Relaxed surfaces of CdK2Ag4F16 (P422)

Miller indices refer to the conventional cell with roughly a = 5.8 Å, c = 11.1 Å. A slab's termination, or an adsorbate's site, needn't be the most stable one. Unless it was free, the lattice is the bulk crystal's, which may come from another functional.

A (100) slab (8 Ag, 2 Cd, 32 F and 4 K atoms), relaxed in r2SCAN with the first 19 atoms held:
46
Lattice="5.6583 0 0 0 11.0705 0 0 0 26.079" pbc="T T F"
Ag 0 2.551 11.56
K 2.829 5.535 11.56
Ag 0 8.519 11.56
F 4.753 1.235 12.641
F 4.707 3.892 12.556
F 0.951 7.178 12.556
F 0.905 9.835 12.641
F 1.833 3.892 13.438
F 3.825 7.178 13.438
F 1.749 1.235 13.485
F 3.91 9.835 13.485
Cd 0 0 14.389
Ag 2.829 2.551 14.389
K 0 5.535 14.389
Ag 2.829 8.519 14.389
F 3.91 1.235 15.294
F 3.825 3.892 15.34
F 1.833 7.178 15.34
F 1.749 9.835 15.294
F 1.246 3.541 7.601
F 4.412 7.529 7.601
F 1.653 0.933 7.848
F 4.005 10.138 7.848
Ag 2.579 2.529 8.515
Ag 3.079 8.541 8.515
K 0 5.535 8.603
Cd 0 0 8.984
F 3.459 4.129 9.123
F 2.199 6.941 9.123
F 4.058 1.541 9.339
F 1.6 9.53 9.339
F 0.991 1.235 10.533
F 0.871 3.906 10.506
F 4.787 7.164 10.506
F 4.667 9.836 10.533
F 0.875 1.335 16.002
F 4.783 9.735 16.002
F 1.06 3.981 16.279
F 4.598 7.089 16.279
Ag 5.633 2.626 17.149
Ag 0.026 8.444 17.149
K 2.829 5.535 17.507
F 4.638 1.302 18.025
F 1.021 9.769 18.025
F 4.815 3.968 18.226
F 0.844 7.102 18.226

A (112) slab (16 Ag, 4 Cd, 64 F and 8 K atoms), relaxed in r2SCAN:
92
Lattice="8.002 0 0 0 13.6597 0 0 0 29.3587" pbc="T T F"
F 6.283 11.598 7.956
F 6.371 5.589 8.093
F 5.907 0.494 8.87
F 1.021 4.521 9.012
F 0.877 10.631 9.045
F 3.601 11.119 9.367
F 3.662 4.73 9.542
Ag 6.039 12.378 9.644
K 4.137 2.217 9.733
K 7.968 2.171 9.689
F 6.071 7.758 9.675
Ag 2.011 12.052 9.763
Ag 6.066 5.817 9.93
Ag 2.116 5.764 9.95
F 6.144 3.896 10.204
F 0.565 6.904 10.236
Cd 7.81 9.015 10.16
F 0.451 13.126 10.173
F 3.077 13.535 10.367
F 6.337 10.648 10.543
F 3.266 6.974 10.907
F 2.021 2.91 11.235
F 1.787 9.441 11.185
F 5.84 13.187 11.39
F 5.739 5.981 11.845
F 4.606 2.359 12.299
F 7.375 2.357 12.346
F 7.288 8.754 12.358
F 4.478 8.773 12.505
F 2.116 5.219 12.636
F 1.906 11.711 12.563
K 7.944 13.465 12.9
K 3.885 13.503 13
Ag 1.954 3.352 13.107
Ag 5.974 3.434 13.117
Cd 3.941 6.606 13.105
Ag 1.951 9.844 13.056
Ag 5.92 9.897 13.106
F 2.064 7.978 13.521
F 1.879 1.483 13.568
F 7.335 11.038 13.721
F 4.545 4.506 13.846
F 4.593 11.084 13.82
F 7.356 4.449 14.001
F 6.005 0.664 14.431
F 5.823 7.18 14.372
F 2.004 10.248 14.928
F 1.822 3.732 14.986
F 3.355 6.464 15.357
F 0.544 6.406 15.513
F 0.592 13.488 15.538
F 3.334 13.535 15.637
F 6.065 2.935 15.838
F 5.88 9.429 15.791
Ag 1.973 7.479 16.241
Ag 1.919 1.015 16.253
Ag 5.952 1.068 16.303
Cd 7.942 4.307 16.253
Ag 5.955 7.561 16.252
K 7.886 11.07 16.358
K 3.943 11.108 16.458
F 6.117 5.693 16.723
F 5.907 12.862 16.796
F 0.477 2.14 16.853
F 3.287 2.159 17.001
F 3.374 8.556 17.013
F 0.605 8.553 17.06
F 1.738 4.932 17.514
F 1.839 11.385 17.968
F 6.022 8.002 18.124
F 5.788 1.472 18.174
F 7.267 3.938 18.452
F 2.336 0.265 18.816
F 7.078 11.037 18.992
F 4.566 4.009 19.122
Cd 3.809 1.898 19.199
F 2.143 7.017 19.155
F 4.452 11.446 19.186
Ag 2.065 5.095 19.429
Ag 6.117 5.149 19.408
K 0.136 8.696 19.626
Ag 6.012 12.521 19.595
F 2.07 3.155 19.683
K 3.967 8.742 19.67
Ag 2.038 12.194 19.715
F 7.663 6.182 19.817
F 7.602 13.453 19.992
F 4.878 0.282 20.314
F 5.022 6.392 20.346
F 1.906 10.419 20.488
F 2.37 5.323 21.266
F 2.282 12.975 21.402

A (101) slab (12 Ag, 3 Cd, 48 F and 6 K atoms), relaxed in r2SCAN with the first 34 atoms held:
69
Lattice="5.6583 0 0 0 12.4327 0 0 0 31.4749" pbc="T T F"
Ag 0 6.298 12.057
F 3.91 10.546 12.067
F 0.951 4.651 12.334
F 0.905 10.162 12.818
F 3.825 4.25 13.119
K 0 2.354 13.218
F 3.825 0.458 13.317
F 0.905 6.978 13.618
F 0.951 0.056 14.103
F 3.91 6.594 14.37
Ag 0 10.842 14.379
Ag 2.829 5.011 14.576
F 4.753 9.178 14.743
F 1.833 3.384 14.813
F 1.749 8.794 15.494
F 4.707 2.982 15.598
K 2.829 1.066 15.737
Cd 0 7.282 15.737
F 4.707 11.582 15.876
F 1.749 5.771 15.981
F 4.753 5.387 16.732
F 1.833 11.181 16.662
Ag 2.829 9.554 16.899
Ag 0 3.723 17.095
F 3.91 7.971 17.105
F 0.951 2.076 17.372
F 0.905 7.587 17.857
F 3.825 1.674 18.158
K 0 12.211 18.257
F 3.825 10.315 18.356
F 0.905 4.403 18.657
F 0.951 9.914 19.141
F 3.91 4.019 19.408
Ag 0 8.267 19.418
F 1.046 0.25 8.043
F 3.914 6.529 8.248
F 0.765 2.697 9.109
F 4.2 9.028 9.218
Ag 0.008 0.986 9.42
Ag 2.955 7.557 9.492
F 1.749 6.117 9.812
F 4.798 11.711 9.769
K 2.782 3.764 10.358
F 1.754 11.354 10.454
F 4.683 5.565 10.61
F 1.813 8.594 10.683
Cd 5.635 9.852 10.715
F 4.549 1.744 10.808
F 1.814 1.317 11.615
F 4.763 7.977 11.735
Ag 2.838 12.138 11.838
Ag 2.833 2.444 19.614
F 4.756 6.604 19.799
F 1.833 0.815 19.913
Cd 0.02 4.678 20.696
K 2.794 10.842 20.715
F 4.739 0.139 20.772
F 1.802 3.277 21.026
F 4.79 9.013 20.98
F 1.568 6.294 21.105
F 4.891 2.698 21.616
Ag 0.159 1.065 22.087
F 4.034 5.216 22.124
Ag 3.08 6.912 22.216
F 2.217 8.67 22.342
F 1.002 11.81 22.55
K 0.079 9.555 23.33
F 1.115 1.915 23.465
F 4.392 7.486 23.515

A (201) slab (16 Ag, 4 Cd, 64 F and 8 K atoms), relaxed in r2SCAN with the first 42 atoms held:
92
Lattice="5.6583 0 0 0 22.8526 0 0 0 29.1504" pbc="T T F"
F 1.833 1.204 12.448
F 0.951 4.607 12.407
F 0.951 12.642 12.405
F 1.833 16.044 12.364
Cd 0 20.051 12.406
Ag 0 11.096 13.038
F 1.749 18.63 12.977
Ag 2.829 22.522 13.038
F 0.905 7.16 13.147
F 4.707 15.826 13.219
F 3.825 4.388 13.262
F 3.91 21.023 13.589
K 0 2.561 13.777
F 4.753 9.554 13.759
K 2.829 13.987 13.777
F 4.753 18.421 13.795
F 3.91 6.951 13.965
F 3.825 0.733 14.291
F 4.707 12.149 14.335
F 0.905 20.814 14.406
Ag 2.829 5.452 14.516
Ag 0 16.878 14.516
F 1.749 9.345 14.576
F 0.951 0.515 15.146
F 1.833 3.917 15.105
Cd 0 7.924 15.147
F 0.951 15.333 15.148
F 1.833 11.93 15.189
F 1.749 6.503 15.718
Ag 2.829 10.396 15.779
Ag 0 21.822 15.779
F 0.905 17.886 15.888
F 4.707 3.699 15.96
F 3.825 15.114 16.003
F 3.91 8.897 16.33
K 2.829 1.86 16.518
F 4.753 6.294 16.536
K 0 13.287 16.518
F 4.753 20.279 16.5
F 3.91 17.677 16.706
F 3.825 11.459 17.032
F 4.707 0.022 17.076
F 4.534 6.137 7.655
K 0.057 4.051 8.306
F 3.99 8.58 8.631
Ag 3.105 6.807 8.788
F 2.347 4.983 8.887
F 1.676 10.363 9.091
F 1.16 22.229 9.111
F 1.21 12.945 9.515
F 0.913 2.015 9.613
F 1.493 7.471 9.773
Cd 0.01 9.159 9.933
Ag 2.584 11.767 10.111
Ag 0.131 0.384 10.319
F 4.718 5.064 10.492
F 4.091 10.635 10.632
F 3.874 16.484 10.604
K 0.008 14.689 10.993
F 4.89 21.652 10.982
K 2.794 3.288 11.105
F 3.457 13.189 11.068
F 4.604 7.655 11.197
F 3.999 19.051 11.263
F 4.651 1.457 11.458
F 0.979 10.051 11.722
F 1.775 21.419 11.83
Ag 5.589 6.124 11.856
Ag 2.918 17.554 11.857
F 0.881 8.795 17.039
Ag 0.071 4.763 17.226
Ag 2.844 16.177 17.285
F 1.733 19.961 17.588
F 0.973 3.205 17.822
F 1.818 14.657 17.856
Cd 5.628 18.648 17.902
F 1.866 22.579 17.862
F 1.066 11.292 17.953
F 1.018 5.814 18.453
Ag 5.638 9.768 18.468
F 1.772 17.267 18.453
Ag 2.954 21.166 18.536
F 4.566 14.374 18.722
F 4.639 8.274 18.994
F 4.101 19.707 19.135
F 4.83 17.002 19.201
K 2.845 12.509 19.518
F 3.976 22.353 19.565
F 4.823 10.809 19.837
Ag 0.048 15.407 19.906
F 0.82 13.796 20.566
F 1.104 16.413 21.085
